Relaxed structures: Fm-3m HfB12(100) on R-3c LaCuO3(11-20)

3 cells of HfB12(100) on 2 of LaCuO3(11-20), with [011] along [1-10-1]; the film is strained by +3.9% and −1.7% in the plane and −0.4% along its normal. The learned potential PET-MAD placed the film on the substrate, for up to three pairs of terminations. DFT then relaxed up to 6 Å on each side of the interface, with the rest of the substrate held and the rest of the film rigid, and the same atoms of each slab alone.

The interface (108 B, 20 Cu, 9 Hf, 20 La and 60 O atoms), relaxed in r2SCAN+rVV10:
217
Lattice="5.4009 0 0 -0.2766 15.3709 0 0 0 38.4" pbc="T T F"
O 1.7 0.026 7.086
O 1.623 3.811 7.135
O 1.562 7.712 7.086
O 1.485 11.496 7.135
O 5.169 5.751 7.989
O 5.031 13.437 7.989
La 2.57 1.925 8.141
Cu 0.004 3.846 8.073
La 2.476 5.768 8.144
Cu -0.039 7.657 8.074
La 2.432 9.611 8.141
Cu -0.135 11.531 8.073
La 2.338 13.453 8.144
Cu -0.177 15.343 8.074
O 5.299 1.908 8.262
O 5.161 9.594 8.262
O 3.899 3.935 9.216
O 3.761 11.62 9.216
O 3.946 7.574 9.348
O 3.808 15.259 9.348
O 1.218 7.494 9.644
O 1.08 15.179 9.644
O 1.176 3.97 9.751
O 1.038 11.656 9.751
O 2.646 1.904 10.616
O 2.508 9.59 10.616
La 5.359 1.894 10.801
La 5.25 5.748 10.797
La 5.221 9.579 10.801
La 5.111 13.433 10.797
Cu 2.656 3.82 10.855
Cu 2.566 7.678 10.877
Cu 2.518 11.506 10.855
Cu 2.428 15.364 10.877
O 2.688 5.754 11.065
O 2.55 13.439 11.065
O 4.121 3.625 12.043
O 3.983 11.311 12.043
O 1.252 0.178 12.167
O 1.113 7.863 12.167
O 3.92 0.181 12.327
O 1.411 3.662 12.327
O 3.782 7.866 12.327
O 1.273 11.347 12.327
O -0.104 5.764 13.309
O -0.242 13.45 13.309
Cu 0 0 13.566
La 2.666 1.921 13.566
Cu -0.069 3.843 13.566
La 2.597 5.764 13.566
Cu -0.138 7.686 13.566
La 2.528 9.607 13.566
Cu -0.207 11.528 13.566
La 2.458 13.45 13.566
O -0.035 1.921 13.823
O -0.173 9.607 13.823
O 1.167 15.228 14.846
O 1.243 7.494 14.858
O 3.756 11.593 14.876
O 1.176 4.041 15.002
O 3.925 4.032 14.954
O 1.046 11.659 15.041
O 3.905 15.279 15.045
O 4.006 7.548 15.142
O 2.619 2.004 16.147
Cu 2.746 0.053 16.25
La -0.018 1.928 16.215
La 5.287 5.754 16.21
O 2.43 9.533 16.222
La 5.219 9.604 16.229
La -0.219 13.44 16.172
Cu 2.507 11.492 16.316
O 2.589 13.449 16.311
Cu 2.591 3.883 16.362
Cu 2.523 7.659 16.394
O 2.566 5.779 16.53
O 1.359 0.076 17.556
O 4.026 0.359 17.746
O 3.92 11.16 17.721
O 1.201 3.738 17.815
O 1.067 7.738 17.834
O 1.245 11.49 17.763
O 3.947 3.864 18.023
O 3.804 7.766 18.23
La 2.458 13.601 18.624
O 4.891 13.472 18.733
La 2.664 1.968 18.801
La 2.478 9.596 18.8
La 2.513 5.731 18.86
Cu -0.268 15.262 19.123
Cu 5.189 11.712 19.242
Cu 5.304 3.546 19.444
Cu 5.212 7.711 19.559
O 0.482 1.522 19.874
O 0.068 5.622 19.935
O 0.325 10.125 20.055
O 2.33 15.329 20.464
O 2.203 3.881 20.736
O 2.223 7.547 20.703
O 2.242 12.598 20.784
B 3.375 0.054 21.633
Hf 0.744 0.512 21.655
B 2.729 6.575 21.743
B 1.351 3.216 21.825
B 2.756 4.817 21.764
B 1.305 8.052 21.768
B 4.96 8.116 21.779
B 2.927 11.78 21.751
B 1.364 13.195 21.834
B 4.892 3.017 21.89
Hf 0.169 5.73 21.901
Hf 0.268 10.732 21.942
B 5.064 13.278 21.908
B 3.778 1.68 21.959
B 2.962 10.166 22.044
B 4.072 14.393 22.732
B 2.206 2.125 22.854
B 4.062 4.221 22.887
B 3.927 7.32 22.938
B 4.017 9.136 22.855
B 2.026 9.129 22.96
B 4 12.513 22.981
B 2.18 14.297 22.959
B 2.321 3.882 23.236
B 2.114 7.359 23.169
B 2.205 12.534 23.231
B 3.854 2.606 23.349
B 4.871 15.245 24.049
B 1.252 1.337 24.115
B 4.963 4.908 24.206
B 4.788 9.905 24.205
B 1.187 9.964 24.214
B 4.817 11.669 24.226
B 1.239 15.001 24.218
B 4.838 1.606 24.349
B 1.376 4.745 24.346
B 1.239 6.512 24.315
B 4.813 6.631 24.262
B 1.266 11.73 24.37
B 0.158 14.239 25.439
B 4.052 0.493 25.47
B 2.305 0.575 25.471
B 0.523 2.305 25.508
B 0.367 3.948 25.513
B 2.243 5.69 25.55
B 3.965 5.676 25.497
B 0.325 7.44 25.515
B 0.308 9.089 25.486
B 2.145 10.736 25.518
B 3.874 10.766 25.478
B 0.209 12.572 25.502
Hf 3.133 3.166 25.744
Hf 3.083 8.191 25.668
Hf 2.886 13.332 25.667
B 1.365 1.434 26.75
B 4.948 1.433 26.761
B 1.306 4.805 26.755
B 4.887 4.806 26.75
B 1.273 6.557 26.75
B 4.856 6.557 26.761
B 1.214 9.928 26.755
B 4.795 9.93 26.75
B 1.181 11.681 26.75
B 4.764 11.681 26.761
B 1.122 15.052 26.755
B 4.702 15.054 26.75
B 4.062 2.233 27.948
B 2.197 4.003 27.939
B 3.97 7.356 27.948
B 2.104 9.127 27.939
B 3.878 12.48 27.948
B 2.012 14.251 27.939
B 2.244 2.253 27.957
B 4.014 3.987 27.963
B 2.151 7.377 27.957
B 3.922 9.111 27.963
B 2.059 12.5 27.957
B 3.83 14.235 27.963
Hf 0.474 0.557 28.944
Hf 0.382 5.68 28.944
Hf 0.29 10.804 28.944
B 3.201 1.388 29.214
B 4.955 3.076 29.218
B 1.311 3.164 29.221
B 3.041 4.849 29.215
B 3.109 6.511 29.214
B 4.863 8.199 29.218
B 1.218 8.288 29.221
B 2.948 9.972 29.215
B 3.017 11.635 29.214
B 4.771 13.323 29.218
B 1.126 13.411 29.221
B 2.856 15.096 29.215
B 2.094 2.096 30.396
B 4.16 4.142 30.386
B 2.001 7.22 30.396
B 4.068 9.265 30.386
B 1.909 12.343 30.396
B 3.976 14.389 30.386
B 3.792 2.468 30.637
B 2.466 3.772 30.642
B 3.7 7.591 30.637
B 2.374 8.896 30.642
B 3.608 12.715 30.637
B 2.282 14.019 30.642
B 1.031 1.164 31.342
B 5.223 5.077 31.341
B 0.939 6.288 31.342
B 5.131 10.201 31.341
B 0.846 11.411 31.342
B 5.039 15.324 31.341
B 4.834 1.524 31.428
B 1.415 4.712 31.429
B 4.742 6.647 31.428
B 1.323 9.835 31.429
B 4.649 11.771 31.428
B 1.231 14.959 31.429

The strained slab of Fm-3m HfB12(100) alone (108 B and 9 Hf atoms), relaxed in r2SCAN+rVV10:
117
Lattice="5.4009 0 0 -0.2766 15.3709 0 0 0 23.04" pbc="T T F"
B 1.547 3.317 6.7
B 2.788 4.623 6.656
B 1.454 8.441 6.7
B 2.696 9.746 6.656
B 1.362 13.565 6.7
B 2.603 14.87 6.656
B 3.06 1.144 6.884
B 5.261 3.159 6.935
B 2.967 6.267 6.884
B 5.169 8.283 6.935
B 2.875 11.391 6.885
B 5.077 13.406 6.935
Hf 0.628 0.495 7.119
Hf 0.536 5.619 7.119
Hf 0.443 10.742 7.119
B 4.194 2.108 7.759
B 4.069 3.994 7.823
B 4.102 7.231 7.759
B 3.977 9.118 7.823
B 4.01 12.355 7.759
B 3.885 14.241 7.823
B 2.266 2.207 7.94
B 2.173 7.331 7.94
B 2.081 12.454 7.94
B 2.298 3.922 8.156
B 2.206 9.046 8.156
B 2.114 14.169 8.156
B 4.965 1.41 9.121
B 4.873 6.534 9.121
B 4.781 11.657 9.121
B 1.389 1.423 9.209
B 4.887 4.778 9.152
B 1.297 6.547 9.209
B 4.795 9.901 9.152
B 1.205 11.671 9.209
B 4.702 15.025 9.152
B 1.332 4.778 9.268
B 1.24 9.902 9.268
B 1.147 15.025 9.268
B 4.052 0.589 10.425
B 0.377 2.273 10.43
B 3.96 5.713 10.425
B 0.285 7.396 10.43
B 3.868 10.836 10.425
B 0.193 12.52 10.43
B 2.319 0.597 10.475
B 0.33 3.929 10.454
B 2.226 5.721 10.475
B 0.238 9.053 10.454
B 2.134 10.844 10.475
B 0.146 14.177 10.454
Hf 3.079 3.131 10.619
Hf 2.987 8.254 10.619
Hf 2.895 13.378 10.619
B 1.34 1.435 11.715
B 4.923 1.435 11.725
B 1.282 4.806 11.72
B 4.862 4.808 11.715
B 1.248 6.559 11.715
B 4.831 6.559 11.725
B 1.189 9.93 11.72
B 4.77 9.932 11.715
B 1.156 11.683 11.715
B 4.739 11.682 11.725
B 1.097 15.054 11.72
B 4.678 15.055 11.715
B 4.038 2.235 12.913
B 2.219 2.255 12.921
B 2.172 4.005 12.904
B 3.99 3.989 12.928
B 2.127 7.378 12.921
B 3.945 7.358 12.913
B 2.08 9.129 12.904
B 3.898 9.113 12.928
B 2.034 12.502 12.921
B 3.853 12.482 12.913
B 3.805 14.236 12.928
B 1.988 14.252 12.904
Hf 0.449 0.559 13.909
Hf 0.357 5.682 13.909
Hf 0.265 10.806 13.909
B 3.176 1.39 14.179
B 4.93 3.078 14.183
B 1.286 3.166 14.185
B 3.016 4.851 14.18
B 3.084 6.513 14.179
B 4.838 8.201 14.183
B 1.194 8.29 14.185
B 2.924 9.974 14.18
B 2.992 11.637 14.179
B 4.746 13.325 14.183
B 1.101 13.413 14.185
B 2.831 15.098 14.18
B 2.069 2.098 15.361
B 4.136 4.144 15.35
B 1.976 7.221 15.361
B 4.043 9.267 15.35
B 1.884 12.345 15.361
B 3.951 14.391 15.35
B 3.767 2.469 15.602
B 2.441 3.774 15.607
B 3.675 7.593 15.602
B 2.349 8.897 15.607
B 3.583 12.717 15.602
B 2.257 14.021 15.607
B 1.006 1.166 16.307
B 5.199 5.079 16.306
B 0.914 6.289 16.307
B 5.106 10.202 16.306
B 0.821 11.413 16.307
B 5.014 15.326 16.306
B 4.809 1.526 16.393
B 1.39 4.713 16.394
B 4.717 6.649 16.393
B 1.298 9.837 16.394
B 4.625 11.773 16.393
B 1.206 14.961 16.394

The interface (108 B, 20 Cu, 9 Hf, 20 La and 60 O atoms), relaxed in r2SCAN+rVV10:
217
Lattice="5.4009 0 0 -0.2766 15.3709 0 0 0 38.4" pbc="T T F"
O 3.666 0.038 7.098
O 1.666 3.8 7.091
O 3.527 7.723 7.098
O 1.528 11.485 7.091
O -0.084 5.765 7.917
O -0.222 13.451 7.917
Cu 0.064 3.857 8.048
Cu -0.075 11.542 8.048
La 2.666 1.918 8.113
La 2.592 5.762 8.073
Cu 5.133 7.669 8.052
La 2.527 9.603 8.113
La 2.454 13.447 8.073
Cu 4.995 15.354 8.052
O -0.03 1.921 8.242
O -0.168 9.607 8.242
O 3.905 3.95 9.141
O 3.766 11.635 9.141
O 1.288 7.583 9.151
O 1.15 15.268 9.151
O 1.167 3.967 9.734
O 4.027 7.559 9.732
O 1.029 11.652 9.734
O 3.889 15.244 9.732
O 2.671 1.924 10.589
O 2.533 9.609 10.589
Cu 2.683 0.005 10.826
La 5.365 1.919 10.776
Cu 2.649 3.836 10.826
La 5.296 5.761 10.798
Cu 2.545 7.691 10.826
La 5.227 9.604 10.776
Cu 2.51 11.522 10.826
La 5.158 13.446 10.798
O 2.599 5.764 11.028
O 2.461 13.449 11.028
O 1.21 0.17 12.014
O 4.125 3.675 12.012
O 1.072 7.855 12.014
O 3.986 11.36 12.012
O 3.92 0.181 12.31
O 1.411 3.662 12.31
O 3.782 7.866 12.31
O 1.273 11.347 12.31
O -0.104 5.764 13.291
O -0.242 13.45 13.291
Cu 0 0 13.549
La 2.666 1.921 13.549
Cu -0.069 3.843 13.549
La 2.597 5.764 13.549
Cu -0.138 7.686 13.549
La 2.528 9.607 13.549
Cu -0.207 11.528 13.549
La 2.458 13.45 13.549
O -0.035 1.921 13.806
O -0.173 9.607 13.806
O 3.856 3.957 14.779
O 1.302 7.582 14.841
O 3.769 11.718 14.818
O 1.143 15.162 14.841
O 1.149 3.943 15.032
O 4.023 7.596 15.027
O 1.026 11.702 15.12
O 3.888 15.22 15.102
O 2.608 1.843 16.15
La 5.292 5.739 16.128
La -0.032 1.885 16.217
Cu 2.618 3.786 16.231
La -0.154 9.599 16.21
O 2.525 9.704 16.173
La -0.235 13.452 16.189
O 2.599 5.762 16.25
Cu 2.569 7.748 16.27
Cu 2.527 11.571 16.37
Cu 2.413 15.348 16.372
O 2.51 13.455 16.553
O 4.056 3.589 17.529
O 1.355 3.688 17.705
O 3.847 7.902 17.717
O 1.201 7.951 17.692
O 1.229 0.061 17.805
O 4.047 11.414 17.784
O 3.968 0.147 18.111
O 1.311 11.491 18.18
La 2.613 5.761 18.552
O 5.265 5.752 18.637
La 2.634 1.98 18.793
La 2.61 9.659 18.784
La 2.476 13.525 18.86
Cu -0.068 3.963 19.134
Cu 5.215 7.512 19.164
Cu -0.076 11.427 19.519
Cu 5.34 0.21 19.563
O -0.192 13.558 19.921
O 0.267 2.315 19.999
O 4.997 9.167 19.97
O 3.039 4.11 20.139
O 1.894 6.552 20.725
O 3.156 11.569 20.66
O 2.007 15.33 20.703
B 2.903 3.918 21.484
B 1.092 5.875 21.744
B 2.546 7.351 21.739
B 4.131 11.093 21.725
B 2.646 12.545 21.686
B 2.494 14.307 21.709
B 1.302 0.38 21.768
B 4.962 0.462 21.832
Hf 5.099 8.508 21.848
B 0.475 11.025 21.759
Hf 0.243 3.001 21.916
B 4.812 5.842 21.941
Hf -0.13 13.428 21.908
B 2.485 8.968 22.011
B 2.881 2.404 22.1
B 1.91 4.759 22.827
B 3.812 4.786 22.805
B 1.448 10 22.805
B 3.955 1.416 22.897
B 3.713 6.654 22.922
B 3.443 10.002 22.924
B 1.526 11.821 22.905
B 3.63 14.981 22.923
B 1.96 1.413 23.029
B 3.341 11.767 23.128
B 1.949 6.518 23.204
B 1.812 15.04 23.157
B 4.61 4.032 24.116
B 0.729 9.114 24.123
B 4.68 2.283 24.178
B 1.047 4.031 24.16
B 4.535 7.484 24.185
B 4.344 9.233 24.209
B 0.702 12.611 24.192
B 4.47 14.193 24.195
B 1.089 2.248 24.255
B 0.97 7.361 24.297
B 4.291 12.475 24.335
B 0.869 14.327 24.336
B 3.698 3.193 25.427
B 0.03 4.884 25.425
B -0.03 10.018 25.447
B 0.088 1.434 25.475
B 1.956 3.208 25.458
B -0.045 6.547 25.469
B 3.528 8.329 25.467
B 1.796 8.387 25.459
B -0.053 11.669 25.483
B 1.728 13.38 25.505
B 3.45 13.457 25.506
B -0.168 15.154 25.483
Hf 2.716 5.755 25.639
Hf 2.776 0.614 25.665
Hf 2.677 10.876 25.68
B 1.002 2.301 26.729
B 4.582 2.303 26.724
B 0.968 4.054 26.725
B 4.551 4.053 26.735
B 0.909 7.425 26.729
B 4.49 7.426 26.724
B 0.876 9.177 26.725
B 4.459 9.177 26.735
B 0.817 12.548 26.729
B 4.398 12.55 26.724
B 0.783 14.301 26.725
B 4.367 14.301 26.735
B 1.892 1.5 27.914
B 3.71 1.484 27.938
B 1.846 4.873 27.931
B 3.665 4.853 27.923
B 1.8 6.623 27.914
B 3.617 6.607 27.938
B 1.754 9.997 27.931
B 3.573 9.976 27.923
B 1.707 11.747 27.914
B 3.525 11.731 27.938
B 1.662 15.12 27.931
B 3.481 15.1 27.923
Hf 0.077 3.177 28.919
Hf -0.015 8.301 28.919
Hf -0.107 13.424 28.919
B 4.65 0.572 29.193
B 1.006 0.661 29.195
B 2.736 2.345 29.19
B 2.804 4.008 29.189
B 4.558 5.696 29.193
B 0.913 5.784 29.195
B 2.643 7.469 29.19
B 2.712 9.132 29.189
B 4.466 10.82 29.193
B 0.821 10.908 29.195
B 2.551 12.593 29.19
B 2.62 14.255 29.189
B 3.856 1.638 30.36
B 1.696 4.716 30.371
B 3.764 6.762 30.36
B 1.604 9.84 30.371
B 3.671 11.886 30.36
B 1.512 14.963 30.371
B 2.161 1.268 30.616
B 3.395 5.088 30.612
B 2.069 6.392 30.616
B 3.303 10.211 30.612
B 1.977 11.516 30.616
B 3.211 15.335 30.612
B 4.919 2.573 31.315
B 0.634 3.784 31.316
B 4.827 7.697 31.315
B 0.541 8.908 31.316
B 4.734 12.821 31.315
B 0.449 14.031 31.316
B 1.111 2.208 31.404
B 4.437 4.144 31.402
B 1.018 7.332 31.404
B 4.345 9.267 31.402
B 0.926 12.455 31.404
B 4.252 14.391 31.402

The interface (108 B, 20 Cu, 9 Hf, 20 La and 60 O atoms), relaxed in r2SCAN+rVV10:
217
Lattice="5.4009 0 0 -0.2766 15.3709 0 0 0 38.4" pbc="T T F"
O 3.666 0.038 6.998
O 1.666 3.8 6.992
O 3.527 7.723 6.998
O 1.528 11.485 6.992
O -0.084 5.765 7.817
O -0.222 13.451 7.817
Cu 0.064 3.857 7.949
Cu -0.075 11.542 7.949
La 2.666 1.918 8.014
La 2.592 5.762 7.973
Cu 5.133 7.669 7.952
La 2.527 9.603 8.014
La 2.454 13.447 7.973
Cu 4.995 15.354 7.952
O -0.03 1.921 8.143
O -0.168 9.607 8.143
O 3.905 3.95 9.041
O 3.766 11.635 9.041
O 1.288 7.583 9.051
O 1.15 15.268 9.051
O 1.167 3.967 9.634
O 4.027 7.559 9.632
O 1.029 11.652 9.634
O 3.889 15.244 9.632
O 2.671 1.924 10.489
O 2.533 9.609 10.489
Cu 2.683 0.005 10.726
La 5.365 1.919 10.677
Cu 2.649 3.836 10.726
La 5.296 5.761 10.698
Cu 2.545 7.691 10.726
La 5.227 9.604 10.677
Cu 2.51 11.522 10.726
La 5.158 13.446 10.698
O 2.599 5.764 10.928
O 2.461 13.449 10.928
O 1.21 0.17 11.915
O 4.125 3.675 11.913
O 1.072 7.855 11.915
O 3.986 11.36 11.913
O 3.92 0.181 12.21
O 1.411 3.662 12.21
O 3.782 7.866 12.21
O 1.273 11.347 12.21
O -0.104 5.764 13.192
O -0.242 13.45 13.192
Cu 0 0 13.449
La 2.666 1.921 13.449
Cu -0.069 3.843 13.449
La 2.597 5.764 13.449
Cu -0.138 7.686 13.449
La 2.528 9.607 13.449
Cu -0.207 11.528 13.449
La 2.458 13.45 13.449
O -0.035 1.921 13.706
O -0.173 9.607 13.706
O 1.212 15.221 14.624
O 1.309 7.474 14.744
O 3.72 11.667 14.663
O 3.911 4.037 14.793
O 1.172 4.033 14.938
O 4.05 7.525 15.011
O 1 11.663 14.979
O 3.921 15.243 14.998
O 2.697 1.96 15.991
O 2.465 9.57 15.995
Cu 2.689 0.036 16.146
La 5.34 2.011 16.104
La -0.164 9.568 16.107
La 5.156 13.446 16.088
Cu 2.652 3.863 16.224
La -0.06 5.778 16.234
Cu 2.577 7.678 16.25
Cu 2.474 11.474 16.168
O 2.458 13.436 16.29
O 2.661 5.774 16.47
O 1.181 0.245 17.322
O 3.909 11.238 17.427
O 1.144 7.841 17.587
O 4.087 3.619 17.746
O 1.373 3.764 17.696
O 3.872 0.153 17.847
O 3.851 7.888 17.848
O 1.213 11.342 17.797
La 2.471 13.413 18.578
La 2.592 1.94 18.665
La 2.552 9.605 18.723
O 5.101 13.389 18.651
La 2.702 5.603 18.784
Cu 5.086 15.357 18.909
O 5.131 5.774 18.993
Cu 5.168 11.541 19.068
Cu -0.13 7.702 19.2
Cu -0.006 3.999 19.453
O 0.248 2.162 19.873
O 0.172 9.678 19.895
O 1.268 15.204 20.034
O 3.24 11.701 20.068
O 3.086 3.341 20.643
O 1.783 7.013 20.652
B 0.79 14.411 20.914
B 0.762 1.93 21.15
B 0.424 9.581 21.237
B 3.144 12.429 21.185
B 0.822 4.577 21.346
B 2.888 7.546 21.41
B 2.392 2.379 21.569
B 2.415 4.191 21.61
B 1.139 7.863 21.693
B 2.533 13.865 21.803
B 2.342 9.034 21.863
B 0.702 13.523 22.176
B 5.206 1.232 22.415
B 5.159 5.256 22.442
B 3.822 6.59 22.471
B 5.052 10.393 22.532
B 3.694 11.684 22.604
B 3.424 15.183 22.579
B 3.461 1.561 22.65
B 0.091 6.956 22.742
B 3.458 4.923 22.766
B 3.295 10.032 22.814
B -0.059 12.12 22.884
B -0.177 14.935 22.93
B 4.695 2.383 23.791
B 4.656 4.096 23.819
B 2.675 0.703 23.939
B 0.908 0.792 23.916
B 0.92 5.89 23.898
B 2.678 5.973 23.913
B 4.397 7.603 23.943
B 4.423 9.263 23.933
B 0.831 11.047 23.947
B 2.595 11.192 23.977
B 4.023 12.645 24.032
B 4.035 14.313 24.037
Hf 1.882 3.295 24.093
Hf 1.747 8.41 24.237
Hf 1.62 13.599 24.293
B 3.62 1.664 25.13
B 0.041 4.964 25.135
B 3.598 4.957 25.109
B -0.241 15.186 25.131
B 0.022 1.596 25.206
B -0.048 6.727 25.194
B 3.546 6.745 25.212
B -0.076 10.122 25.165
B 3.461 10.102 25.171
B -0.159 11.91 25.154
B 3.328 15.293 25.245
B 3.462 11.79 25.357
B 0.902 2.436 26.394
B 2.724 2.432 26.391
B 0.871 4.184 26.384
B 2.688 4.183 26.394
B 0.81 7.56 26.394
B 2.632 7.556 26.391
B 0.779 9.308 26.384
B 2.596 9.307 26.394
B 0.718 12.683 26.394
B 2.54 12.679 26.391
B 0.687 14.431 26.384
B 2.503 14.431 26.394
B 1.77 1.555 27.626
B 3.667 3.344 27.618
B 1.744 5.034 27.647
B 1.678 6.679 27.626
B 3.575 8.468 27.618
B 1.652 10.158 27.647
B 1.586 11.802 27.626
B 3.482 13.591 27.618
B 1.56 15.282 27.647
Hf 4.55 0.753 27.658
B -0.008 3.323 27.666
Hf 4.457 5.877 27.658
B -0.101 8.447 27.666
Hf 4.365 11.001 27.658
B -0.193 13.571 27.666
B 2.758 2.409 28.792
B 2.666 7.532 28.792
B 2.574 12.656 28.792
B 0.913 2.401 28.928
B 2.738 4.186 28.86
B 0.821 7.524 28.928
B 2.646 9.31 28.86
B 0.729 12.648 28.928
B 2.554 14.434 28.86
B 0.904 4.172 28.954
B 0.812 9.296 28.954
B 0.719 14.419 28.954
B 3.678 1.577 29.949
B 3.586 6.701 29.949
B 3.493 11.824 29.949
B 3.576 4.969 30.151
B 3.484 10.092 30.151
B 3.391 15.216 30.151
B 0.078 1.645 30.257
B 0.105 4.869 30.321
B -0.014 6.768 30.257
B 0.012 9.992 30.321
B -0.106 11.892 30.257
B -0.08 15.116 30.321
Hf 1.962 3.277 30.912
Hf 1.87 8.401 30.912
Hf 1.778 13.525 30.912
B 1.301 0.798 31.148
B 1.208 5.922 31.148
B 1.116 11.045 31.148
B 4.369 3.91 31.23
B 4.277 9.034 31.23
B 4.185 14.158 31.23
B 2.963 0.968 31.41
B 2.87 6.092 31.41
B 2.778 11.215 31.41
B 4.183 2.27 31.455
B 4.091 7.394 31.455
B 3.999 12.518 31.455

The strained slab of Fm-3m HfB12(100) alone (108 B and 9 Hf atoms), relaxed in r2SCAN+rVV10:
117
Lattice="5.4009 0 0 -0.2766 15.3709 0 0 0 23.04" pbc="T T F"
B 2.837 2.326 6.678
B 1.261 2.676 6.686
B 2.387 3.902 6.684
B 0.811 4.252 6.685
B 2.745 7.45 6.678
B 1.169 7.8 6.686
B 2.295 9.026 6.684
B 0.718 9.375 6.685
B 2.652 12.574 6.678
B 1.076 12.923 6.686
B 2.203 14.149 6.684
B 0.626 14.499 6.685
B 5.243 0.065 7.467
B 3.898 1.389 7.46
B 5.151 5.188 7.466
B 3.806 6.513 7.46
B 5.059 10.312 7.467
B 3.714 11.636 7.46
B 0.196 1.746 7.666
B 3.448 4.833 7.664
B 0.104 6.869 7.666
B 3.356 9.957 7.664
B 0.012 11.993 7.666
B 3.264 15.081 7.664
B 0.998 0.713 8.861
B 2.75 0.759 8.859
B 4.509 2.456 8.869
B 4.518 4.117 8.87
B 0.905 5.837 8.861
B 2.658 5.883 8.859
B 4.417 7.58 8.869
B 4.425 9.24 8.87
B 0.814 10.961 8.861
B 2.566 11.007 8.859
B 4.325 12.703 8.869
B 4.333 14.363 8.87
Hf 1.812 3.295 9.184
Hf 1.72 8.419 9.184
Hf 1.628 13.543 9.184
B 0.043 1.583 10.148
B 3.627 1.623 10.127
B 0.024 4.951 10.108
B -0.049 6.707 10.148
B 3.535 6.747 10.127
B -0.068 10.074 10.108
B -0.141 11.83 10.148
B 3.443 11.871 10.127
B -0.16 15.198 10.108
B 3.599 5.001 10.152
B 3.507 10.124 10.152
B 3.415 15.248 10.152
B 0.928 2.416 11.328
B 2.751 2.412 11.325
B 0.897 4.164 11.318
B 2.714 4.163 11.328
B 0.836 7.54 11.328
B 2.658 7.536 11.325
B 0.805 9.288 11.318
B 2.622 9.287 11.328
B 0.744 12.663 11.328
B 2.566 12.659 11.325
B 0.713 14.411 11.318
B 2.53 14.411 11.328
Hf 4.576 0.733 12.591
B 1.796 1.535 12.56
B 0.018 3.303 12.6
B 3.693 3.324 12.552
B 1.77 5.014 12.58
Hf 4.484 5.857 12.591
B 1.704 6.659 12.56
B -0.074 8.427 12.6
B 3.601 8.448 12.552
B 1.678 10.138 12.58
Hf 4.391 10.981 12.591
B 1.612 11.782 12.56
B -0.167 13.551 12.6
B 3.509 13.571 12.552
B 1.586 15.262 12.58
B 2.784 2.389 13.726
B 2.692 7.512 13.726
B 2.6 12.636 13.726
B 2.764 4.167 13.794
B 2.672 9.29 13.794
B 2.58 14.414 13.794
B 0.939 2.381 13.862
B 0.93 4.152 13.888
B 0.847 7.504 13.862
B 0.838 9.275 13.888
B 0.755 12.628 13.862
B 0.746 14.399 13.888
B 3.704 1.557 14.883
B 3.612 6.681 14.883
B 3.519 11.804 14.883
B 3.602 4.949 15.085
B 3.51 10.072 15.085
B 3.418 15.196 15.085
B 0.104 1.625 15.191
B 0.012 6.748 15.191
B -0.08 11.872 15.191
B 0.131 4.849 15.255
B 0.039 9.972 15.255
B -0.054 15.096 15.255
Hf 1.988 3.257 15.846
Hf 1.896 8.381 15.846
Hf 1.804 13.505 15.846
B 1.327 0.778 16.082
B 1.235 5.902 16.082
B 1.142 11.025 16.082
B 4.395 3.89 16.164
B 4.303 9.014 16.164
B 4.211 14.138 16.164
B 2.989 0.948 16.344
B 2.897 6.072 16.344
B 2.804 11.195 16.344
B 4.21 2.25 16.389
B 4.117 7.374 16.389
B 4.025 12.498 16.389
